Relaxed surfaces of Pd4Mg (P213)

Miller indices refer to the conventional cell with roughly a = 6.8 Å. A slab's termination, or an adsorbate's site, needn't be the most stable one. Unless it was free, the lattice is the bulk crystal's, which may come from another functional.

A (111) slab with H added as an adsorbate (1 H, 12 Mg and 48 Pd atoms), relaxed in RPBE with the first 31 atoms held:
61
Lattice="9.7165 0 0 4.8582 8.4147 0 0 0 25.5959" pbc="T T F"
Pd 8.196 0.452 6.121
Pd 1.152 1.091 6.121
Pd 5.227 6.872 6.121
Mg 9.103 3.138 6.445
Mg 12.163 6.315 6.445
Mg 7.883 7.376 6.445
Pd 9.716 5.61 7.062
Mg 4.858 2.805 7.294
Pd 11.684 3.581 7.402
Pd 6.976 4.92 7.402
Pd 10.489 8.328 7.402
Pd 3.083 1.078 7.999
Pd 7.241 2.131 7.999
Pd 4.25 5.205 7.999
Pd 10.09 1.608 8.7
Pd 6.064 7.287 8.7
Pd 12.996 7.935 8.7
Pd 8.937 4.111 9.24
Pd 11.404 5.684 9.24
Pd 8.808 7.034 9.24
Pd 5.215 1.191 9.877
Pd 3.282 3.302 9.877
Pd 6.077 3.921 9.877
Mg 2.429 0.74 10.518
Mg 7.861 1.734 10.518
Mg 4.285 5.941 10.518
Pd 0 0 11.03
Pd 10.456 2.819 11.243
Pd 6.93 6.365 11.243
Pd 11.763 7.645 11.243
Mg 9.716 5.61 11.454
Pd 7.891 3.864 11.959
Pd 12.14 4.898 11.959
Pd 9.121 8.067 11.963
Pd 6.086 1.622 12.603
Pd 3.235 2.331 12.6
Pd 5.263 4.447 12.588
Pd 1.671 0.021 13.259
Pd 8.869 1.432 13.27
Pd 4.052 6.957 13.262
Pd 10.096 3.938 13.824
Pd 8.095 6.138 13.824
Pd 10.985 6.77 13.82
Mg 7.349 3.519 14.437
Mg 3.007 4.606 14.438
Mg 4.224 0.295 14.456
Pd 4.868 2.807 14.771
Pd 6.94 0.75 15.342
Pd 2.016 2.03 15.34
Pd 5.614 5.64 15.322
Mg 0.01 0.001 15.481
Pd 9.078 2.504 16.098
Pd 12.736 6.628 16.085
Pd 7.336 7.7 16.153
Pd 10.887 4.539 16.423
Pd 8.24 5.154 16.404
Pd 10.088 7.148 16.421
H 2.596 1.006 16.74
Pd 6.459 3.149 16.929
Pd 3.815 4.057 16.919
Pd 4.385 1.279 16.951

A (111) slab with H added as an adsorbate (1 H, 12 Mg and 48 Pd atoms), relaxed in RPBE with the first 29 atoms held:
61
Lattice="9.7165 0 0 4.8582 8.4147 0 0 0 25.5959" pbc="T T F"
Pd 4.342 1.265 6.138
Pd 6.45 3.128 6.138
Pd 3.783 4.022 6.138
Pd 10.867 4.534 6.666
Pd 8.209 5.151 6.666
Pd 10.073 7.144 6.666
Pd 9.091 2.49 6.979
Pd 12.732 6.628 6.979
Pd 7.327 7.712 6.979
Mg 0 0 7.676
Pd 6.948 0.743 7.769
Pd 2.028 2.026 7.769
Pd 5.599 5.645 7.769
Pd 4.858 2.805 8.276
Mg 4.226 0.294 8.627
Mg 7.348 3.513 8.627
Mg 3 4.608 8.627
Pd 10.078 3.944 9.261
Pd 8.093 6.13 9.261
Pd 10.978 6.756 9.261
Pd 1.69 0.01 9.877
Pd 8.863 1.458 9.877
Pd 4.022 6.947 9.877
Pd 6.069 1.665 10.46
Pd 3.266 2.327 10.46
Pd 5.241 4.423 10.46
Pd 7.87 3.871 11.114
Pd 12.146 4.881 11.114
Pd 9.133 8.078 11.114
Mg 9.718 5.611 11.62
Pd 10.458 2.808 11.806
Pd 6.911 6.367 11.829
Pd 11.774 7.654 11.839
Pd 4.858 8.408 12.049
Mg 2.435 0.737 12.59
Mg 7.859 1.733 12.589
Mg 4.28 5.937 12.59
Pd 5.211 1.211 13.206
Pd 3.281 3.299 13.22
Pd 6.063 3.913 13.212
Pd 8.927 4.118 13.83
Pd 8.804 7.034 13.831
Pd 11.406 5.662 13.855
Pd 10.116 1.633 14.332
Pd 6.055 7.293 14.409
Pd 13.004 7.942 14.405
Pd 3.1 1.064 15.105
Pd 7.256 2.124 15.103
Pd 4.246 5.205 15.09
Pd 6.969 4.91 15.682
Pd 10.485 8.319 15.662
Mg 4.872 2.805 15.783
Pd 11.694 3.577 15.754
Pd 9.699 5.612 16.008
Mg 9.115 3.131 16.625
Mg 12.146 6.308 16.634
Mg 7.87 7.359 16.645
Pd 1.076 1.029 16.917
Pd 8.118 0.416 17.022
Pd 5.209 6.834 17.001
H 1.701 2.617 17.185

A (111) slab with H added as an adsorbate (1 H, 12 Mg and 48 Pd atoms), relaxed in RPBE with the first 29 atoms held:
61
Lattice="9.7165 0 0 4.8582 8.4147 0 0 0 25.5959" pbc="T T F"
Pd 4.342 1.265 6.138
Pd 6.45 3.128 6.138
Pd 3.783 4.022 6.138
Pd 10.867 4.534 6.666
Pd 8.209 5.151 6.666
Pd 10.073 7.144 6.666
Pd 9.091 2.49 6.979
Pd 12.732 6.628 6.979
Pd 7.327 7.712 6.979
Mg 0 0 7.676
Pd 6.948 0.743 7.769
Pd 2.028 2.026 7.769
Pd 5.599 5.645 7.769
Pd 4.858 2.805 8.276
Mg 4.226 0.294 8.627
Mg 7.348 3.513 8.627
Mg 3 4.608 8.627
Pd 10.078 3.944 9.261
Pd 8.093 6.13 9.261
Pd 10.978 6.756 9.261
Pd 1.69 0.01 9.877
Pd 8.863 1.458 9.877
Pd 4.022 6.947 9.877
Pd 6.069 1.665 10.46
Pd 3.266 2.327 10.46
Pd 5.241 4.423 10.46
Pd 7.87 3.871 11.114
Pd 12.146 4.881 11.114
Pd 9.133 8.078 11.114
Mg 9.716 5.61 11.622
Pd 10.463 2.8 11.819
Pd 6.91 6.368 11.819
Pd 11.777 7.661 11.819
Pd 0 0 12.049
Mg 2.433 0.733 12.586
Mg 7.866 1.741 12.586
Mg 4.276 5.942 12.586
Pd 5.233 1.202 13.206
Pd 3.283 3.282 13.206
Pd 6.059 3.931 13.206
Pd 8.949 4.102 13.837
Pd 11.406 5.699 13.837
Pd 8.795 7.029 13.837
Pd 10.101 1.604 14.384
Pd 6.055 7.28 14.384
Pd 12.994 7.946 14.384
Pd 3.105 1.08 15.085
Pd 7.229 2.149 15.085
Pd 4.241 5.186 15.085
Pd 11.685 3.584 15.67
Pd 6.977 4.918 15.67
Pd 10.487 8.328 15.67
Mg 4.858 2.805 15.84
Pd 9.716 5.61 16.016
Mg 9.107 3.131 16.639
Mg 12.168 6.322 16.639
Mg 7.874 7.377 16.639
Pd 8.153 0.462 16.979
Pd 1.182 1.124 16.979
Pd 5.24 6.83 16.979
H 0 0 17.775

A (111) slab with H added as an adsorbate (1 H, 12 Mg and 48 Pd atoms), relaxed in RPBE with the first 29 atoms held:
61
Lattice="9.7165 0 0 4.8582 8.4147 0 0 0 25.5959" pbc="T T F"
Pd 4.342 1.265 6.138
Pd 6.45 3.128 6.138
Pd 3.783 4.022 6.138
Pd 10.867 4.534 6.666
Pd 8.209 5.151 6.666
Pd 10.073 7.144 6.666
Pd 9.091 2.49 6.979
Pd 12.732 6.628 6.979
Pd 7.327 7.712 6.979
Mg 0 0 7.676
Pd 6.948 0.743 7.769
Pd 2.028 2.026 7.769
Pd 5.599 5.645 7.769
Pd 4.858 2.805 8.276
Mg 4.226 0.294 8.627
Mg 7.348 3.513 8.627
Mg 3 4.608 8.627
Pd 10.078 3.944 9.261
Pd 8.093 6.13 9.261
Pd 10.978 6.756 9.261
Pd 1.69 0.01 9.877
Pd 8.863 1.458 9.877
Pd 4.022 6.947 9.877
Pd 6.069 1.665 10.46
Pd 3.266 2.327 10.46
Pd 5.241 4.423 10.46
Pd 7.87 3.871 11.114
Pd 12.146 4.881 11.114
Pd 9.133 8.078 11.114
Mg 9.716 5.61 11.625
Pd 10.454 2.81 11.837
Pd 6.921 6.37 11.835
Pd 11.772 7.653 11.833
Pd 9.715 0 12.045
Mg 2.428 0.744 12.584
Mg 7.856 1.734 12.586
Mg 4.286 5.938 12.587
Pd 5.218 1.198 13.21
Pd 3.291 3.296 13.209
Pd 6.071 3.922 13.212
Pd 11.404 5.685 13.839
Pd 8.949 4.126 13.863
Pd 8.807 7.025 13.854
Pd 10.085 1.604 14.383
Pd 6.058 7.286 14.385
Pd 12.992 7.936 14.388
Pd 3.082 1.064 15.095
Pd 7.25 2.148 15.097
Pd 4.227 5.214 15.103
Pd 11.678 3.569 15.655
Pd 6.966 4.928 15.668
Pd 10.495 8.347 15.667
Mg 4.854 2.807 15.773
Pd 9.727 5.615 16.081
Mg 9.106 3.145 16.662
Mg 12.148 6.323 16.68
Mg 7.879 7.367 16.659
Pd 8.192 0.453 16.965
Pd 1.142 1.094 16.961
Pd 5.225 6.879 16.965
H 10.085 5.781 17.636

A (111) slab with O added as an adsorbate (12 Mg, 1 O and 48 Pd atoms), relaxed in RPBE with the first 29 atoms held:
61
Lattice="9.7165 0 0 4.8582 8.4147 0 0 0 25.5959" pbc="T T F"
Pd 4.342 1.265 6.138
Pd 6.45 3.128 6.138
Pd 3.783 4.022 6.138
Pd 10.867 4.534 6.666
Pd 8.209 5.151 6.666
Pd 10.073 7.144 6.666
Pd 9.091 2.49 6.979
Pd 12.732 6.628 6.979
Pd 7.327 7.712 6.979
Mg 0 0 7.676
Pd 6.948 0.743 7.769
Pd 2.028 2.026 7.769
Pd 5.599 5.645 7.769
Pd 4.858 2.805 8.276
Mg 4.226 0.294 8.627
Mg 7.348 3.513 8.627
Mg 3 4.608 8.627
Pd 10.078 3.944 9.261
Pd 8.093 6.13 9.261
Pd 10.978 6.756 9.261
Pd 1.69 0.01 9.877
Pd 8.863 1.458 9.877
Pd 4.022 6.947 9.877
Pd 6.069 1.665 10.46
Pd 3.266 2.327 10.46
Pd 5.241 4.423 10.46
Pd 7.87 3.871 11.114
Pd 12.146 4.881 11.114
Pd 9.133 8.078 11.114
Mg 9.716 5.603 11.606
Pd 6.924 6.367 11.772
Pd 11.781 7.667 11.818
Pd 10.47 2.804 11.865
Pd 9.722 0.024 12.05
Mg 2.448 0.757 12.638
Mg 7.856 1.739 12.594
Mg 4.285 5.953 12.565
Pd 5.208 1.212 13.223
Pd 3.31 3.291 13.197
Pd 6.076 3.96 13.23
Pd 8.947 4.093 13.843
Pd 11.425 5.706 13.804
Pd 8.848 7.047 13.799
Pd 6.109 7.198 14.253
Pd 13 7.941 14.418
Pd 10.069 1.545 14.469
Pd 7.256 2.182 15.09
Pd 4.199 5.195 15.085
Pd 3.008 0.922 15.235
Pd 11.66 3.536 15.608
Mg 4.787 2.741 15.705
Pd 6.845 4.878 15.716
Pd 10.494 8.379 15.689
Pd 9.884 5.636 15.922
Mg 12.212 6.411 16.668
Pd 5.154 7.168 16.712
Mg 7.892 7.18 16.82
Mg 8.955 3.354 16.886
Pd 8.119 0.618 17.039
Pd 1.078 1.338 17.131
O 8.308 5.251 17.328

A (111) slab with O added as an adsorbate (12 Mg, 1 O and 48 Pd atoms), relaxed in RPBE with the first 29 atoms held:
61
Lattice="9.7165 0 0 4.8582 8.4147 0 0 0 25.5959" pbc="T T F"
Pd 4.342 1.265 6.138
Pd 6.45 3.128 6.138
Pd 3.783 4.022 6.138
Pd 10.867 4.534 6.666
Pd 8.209 5.151 6.666
Pd 10.073 7.144 6.666
Pd 9.091 2.49 6.979
Pd 12.732 6.628 6.979
Pd 7.327 7.712 6.979
Mg 0 0 7.676
Pd 6.948 0.743 7.769
Pd 2.028 2.026 7.769
Pd 5.599 5.645 7.769
Pd 4.858 2.805 8.276
Mg 4.226 0.294 8.627
Mg 7.348 3.513 8.627
Mg 3 4.608 8.627
Pd 10.078 3.944 9.261
Pd 8.093 6.13 9.261
Pd 10.978 6.756 9.261
Pd 1.69 0.01 9.877
Pd 8.863 1.458 9.877
Pd 4.022 6.947 9.877
Pd 6.069 1.665 10.46
Pd 3.266 2.327 10.46
Pd 5.241 4.423 10.46
Pd 7.87 3.871 11.114
Pd 12.146 4.881 11.114
Pd 9.133 8.078 11.114
Mg 9.72 5.603 11.618
Pd 10.468 2.768 11.772
Pd 6.909 6.347 11.819
Pd 11.78 7.633 11.862
Pd 4.877 8.338 12.032
Mg 7.889 1.688 12.508
Mg 2.485 0.74 12.748
Mg 4.253 5.856 12.826
Pd 6.039 3.863 13.143
Pd 5.193 1.221 13.167
Pd 3.206 3.286 13.185
Pd 8.978 4.1 13.83
Pd 8.827 7.059 13.802
Pd 11.393 5.69 13.868
Pd 10.1 1.601 14.253
Pd 6.083 7.294 14.302
Pd 13.077 7.913 14.446
Pd 7.225 2.118 14.923
Pd 3.531 1.605 15.42
Pd 4.293 4.461 15.427
Pd 6.966 4.977 15.534
Pd 10.555 8.253 15.589
Pd 11.384 3.575 15.655
Pd 9.621 5.638 16.035
Mg 7.845 7.563 16.424
Mg 12.19 6.191 16.514
Pd 1.067 1.034 16.722
Pd 5.05 6.832 16.709
Mg 5.649 2.582 16.945
Mg 8.81 3.199 16.902
Pd 8.069 0.47 17.061
O 7.349 2.27 17.875

A (111) slab (12 Mg and 48 Pd atoms), relaxed in RPBE with the first 29 atoms held:
60
Lattice="9.7165 0 0 4.8582 8.4147 0 0 0 25.5959" pbc="T T F"
Pd 4.342 1.265 6.138
Pd 6.45 3.128 6.138
Pd 3.783 4.022 6.138
Pd 10.867 4.534 6.666
Pd 8.209 5.151 6.666
Pd 10.073 7.144 6.666
Pd 9.091 2.49 6.979
Pd 12.732 6.628 6.979
Pd 7.327 7.712 6.979
Mg 0 0 7.676
Pd 6.948 0.743 7.769
Pd 2.028 2.026 7.769
Pd 5.599 5.645 7.769
Pd 4.858 2.805 8.276
Mg 4.226 0.294 8.627
Mg 7.348 3.513 8.627
Mg 3 4.608 8.627
Pd 10.078 3.944 9.261
Pd 8.093 6.13 9.261
Pd 10.978 6.756 9.261
Pd 1.69 0.01 9.877
Pd 8.863 1.458 9.877
Pd 4.022 6.947 9.877
Pd 6.069 1.665 10.46
Pd 3.266 2.327 10.46
Pd 5.241 4.423 10.46
Pd 7.87 3.871 11.114
Pd 12.146 4.881 11.114
Pd 9.133 8.078 11.114
Mg 9.716 5.61 11.621
Pd 10.457 2.805 11.826
Pd 6.91 6.368 11.821
Pd 11.774 7.66 11.829
Pd 9.71 0.002 12.046
Mg 2.43 0.738 12.585
Mg 7.855 1.739 12.591
Mg 4.276 5.941 12.588
Pd 5.211 1.208 13.208
Pd 3.28 3.294 13.211
Pd 6.059 3.921 13.209
Pd 8.93 4.112 13.84
Pd 11.397 5.695 13.84
Pd 8.8 7.036 13.832
Pd 10.095 1.61 14.375
Pd 6.057 7.276 14.37
Pd 12.994 7.945 14.395
Pd 3.078 1.077 15.098
Pd 7.23 2.139 15.097
Pd 4.234 5.198 15.094
Pd 11.671 3.586 15.677
Pd 6.961 4.922 15.683
Pd 10.477 8.333 15.677
Mg 4.85 2.803 15.807
Pd 9.703 5.617 16.01
Mg 9.092 3.149 16.639
Mg 12.146 6.32 16.638
Mg 7.864 7.373 16.638
Pd 5.202 6.897 16.941
Pd 8.161 0.46 16.986
Pd 1.124 1.104 16.956
